Relaxed surfaces of ZnC2S2O6F6 (R-3)

Miller indices refer to the conventional cell with roughly a = 5.0 Å, c = 32.1 Å. A slab's termination, or an adsorbate's site, needn't be the most stable one. Unless it was free, the lattice is the bulk crystal's, which may come from another functional.

A (01-12) slab (6 C, 18 F, 18 O, 6 S and 3 Zn atoms), relaxed in r2SCAN+rVV10:
51
Lattice="4.9607 0 0 0 10.8383 0 0 0 25.9372" pbc="T T F"
S 2.54 7.557 7.11
F 2.945 5.986 7.316
O 3.875 8.202 7.273
F 1.446 1.752 7.489
O 0.717 10.53 7.764
C 0.623 0.855 7.955
O 1.741 7.751 8.353
F 4.651 1.451 8.643
Zn 0.019 8.604 8.872
F 0.721 4.388 9.551
O 3.413 9.852 9.561
O 4.379 7.019 10.04
F 2.025 1.498 10.379
F 3.723 4.131 10.448
O 1.13 9.559 10.432
C 0.01 4.54 10.662
S 2.536 9.8 10.72
S 0.004 6.317 11.172
C 2.548 0.705 11.326
O 1.411 6.618 11.4
F 3.793 1.095 11.57
F 0.55 3.807 11.634
O 3.077 9.043 11.839
F 1.82 0.814 12.43
O 4.14 6.323 12.372
Zn 2.48 7.433 12.969
F 3.141 3.213 13.507
O 0.821 8.542 13.565
O 1.883 5.822 14.098
F 4.41 0.22 14.303
F 1.168 2.932 14.367
O 3.55 8.247 14.538
C 2.413 3.322 14.611
S 4.956 8.548 14.765
S 2.424 5.065 15.217
C 4.951 10.325 15.276
O 3.83 5.307 15.505
F 1.238 10.734 15.489
F 2.936 2.529 15.558
O 0.582 7.846 15.897
O 1.548 5.013 16.376
F 4.24 10.477 16.386
Zn 4.942 6.261 17.066
F 0.309 2.576 17.294
O 3.22 7.114 17.584
C 4.338 3.172 17.982
O 4.244 4.335 18.173
F 3.515 2.275 18.448
F 2.016 8.879 18.621
O 1.085 6.663 18.664
S 2.42 7.308 18.827

A (0001) slab (2 C, 6 F, 6 O, 2 S and 1 Zn atoms), relaxed in r2SCAN+rVV10:
17
Lattice="4.9607 0 0 -2.4803 4.2961 0 0 0 21.6838" pbc="T T F"
F 3.71 0.076 6.986
F 0.691 1.045 6.986
F 3.04 3.175 6.986
C 0 0 7.428
S 0 0 9.274
O -0.577 1.291 9.622
O 1.651 3.151 9.622
O -1.074 4.151 9.622
Zn 0 2.864 10.842
O 3.058 0.141 12.062
O 1.074 1.578 12.062
O 3.31 2.577 12.062
S 2.48 1.432 12.41
C 2.48 1.432 14.255
F 1.789 0.387 14.698
F 3.731 1.356 14.698
F 1.921 2.553 14.698

A (2-1-16) slab (10 C, 30 F, 30 O, 10 S and 5 Zn atoms), relaxed in r2SCAN+rVV10:
85
Lattice="8.5922 0 0 2.8641 11.5704 0 0 0 24.4417" pbc="T T F"
S 6.893 0.464 7.059
O 8.675 11.006 7.166
O 3.268 8.879 7.462
F 1.803 3.155 7.718
F 6.142 1.726 7.785
F 3.959 3.329 7.848
O 5.686 9.119 7.757
O 8.501 8.345 7.897
O 7.991 0.205 8.013
O 3.146 0.474 8.143
C 8.494 7.182 8.104
Zn 7.171 10.334 8.126
F 7.429 6.438 8.244
F 9.553 6.433 8.225
S 4.343 9.039 8.382
C 2.855 3.071 8.527
F 4.516 6.42 8.542
S 2.91 1.374 9.271
C 4.415 7.468 9.355
O 4.194 10.039 9.444
F 2.722 3.96 9.51
O 1.599 1.263 9.889
F 6.131 4.178 9.892
Zn 11.425 11.492 9.911
F 8.293 4.26 10.064
F 3.289 7.36 10.064
O 7.421 9.997 10.061
O 4.035 1.412 10.198
F 5.454 7.471 10.192
O 9.866 10.059 10.178
O 7.319 1.499 10.491
C 7.154 4.1 10.735
F 8.595 7.456 10.892
S 8.616 10.067 10.909
S 7.155 2.454 11.574
F 7.046 5.061 11.649
C 8.569 8.446 11.791
F 4.004 5.336 11.943
F 1.834 5.363 11.855
O 3.179 11.157 11.948
O 8.509 11.06 11.962
Zn 4.296 1.063 12.221
O 5.848 2.411 12.22
O 5.608 11.287 12.222
O 8.277 2.54 12.494
O 2.947 2.637 12.479
F 7.452 8.361 12.499
F 9.623 8.334 12.587
C 2.887 5.252 12.651
F 4.41 8.636 12.793
S 4.302 11.243 12.868
S 2.841 3.63 13.533
F 2.861 6.242 13.55
C 4.302 9.597 13.707
O 1.273 0.627 13.951
O 4.557 0.714 14.244
F 6.002 6.227 14.249
O 1.59 3.638 14.264
O 4.035 3.7 14.38
F 8.167 6.337 14.378
F 3.163 9.437 14.378
Zn 8.624 2.205 14.531
F 5.325 9.519 14.55
O 6.993 0.863 14.553
F 8.734 9.737 14.931
O 7.262 3.658 14.997
C 7.041 6.23 15.087
S 5.683 0.753 15.171
F 6.94 7.277 15.899
C 8.601 10.626 15.915
S 7.113 4.658 16.06
F 1.904 7.264 16.216
F 4.027 7.26 16.198
O 5.446 1.653 16.299
Zn 4.285 3.363 16.315
C 2.962 6.515 16.338
O 0.601 1.922 16.429
O 2.955 5.353 16.545
F 7.497 10.368 16.594
F 2.45 0.4 16.657
O 5.77 4.579 16.685
F 9.653 10.542 16.724
O 8.188 4.818 16.98
O 2.782 2.692 17.276
S 1.7 1.662 17.383

A (0001) slab (4 C, 12 F, 12 O, 4 S and 2 Zn atoms), relaxed in r2SCAN+rVV10 with the first 18 atoms held:
34
Lattice="4.9607 0 0 -2.4803 4.2961 0 0 0 32.1369" pbc="T T F"
Zn 0 2.864 10.842
O 3.037 0.143 12.082
O 1.086 1.594 12.082
O 3.318 2.559 12.082
S 2.48 1.432 12.433
C 2.48 1.432 14.274
F 1.772 0.409 14.714
F 3.721 1.33 14.714
F 1.949 2.557 14.714
F 0.531 1.739 17.423
F -1.24 2.966 17.423
F 0.709 3.887 17.423
C 0 2.864 17.863
S 0 2.864 19.704
O -0.838 1.737 20.055
O 1.395 2.702 20.055
O -0.557 4.153 20.055
Zn 2.48 1.432 21.295
F 3.71 0.076 6.988
F 0.691 1.045 6.988
F 3.04 3.175 6.988
C 0 0 7.432
S 0 0 9.278
O -0.577 1.291 9.626
O 1.651 3.151 9.626
O -1.074 4.15 9.626
O 3.554 0.146 22.511
O 0.829 1.145 22.511
O 3.058 3.005 22.511
S 0 0 22.859
C 0 0 24.705
F -0.56 1.121 25.149
F 1.79 3.251 25.149
F -1.23 4.22 25.149
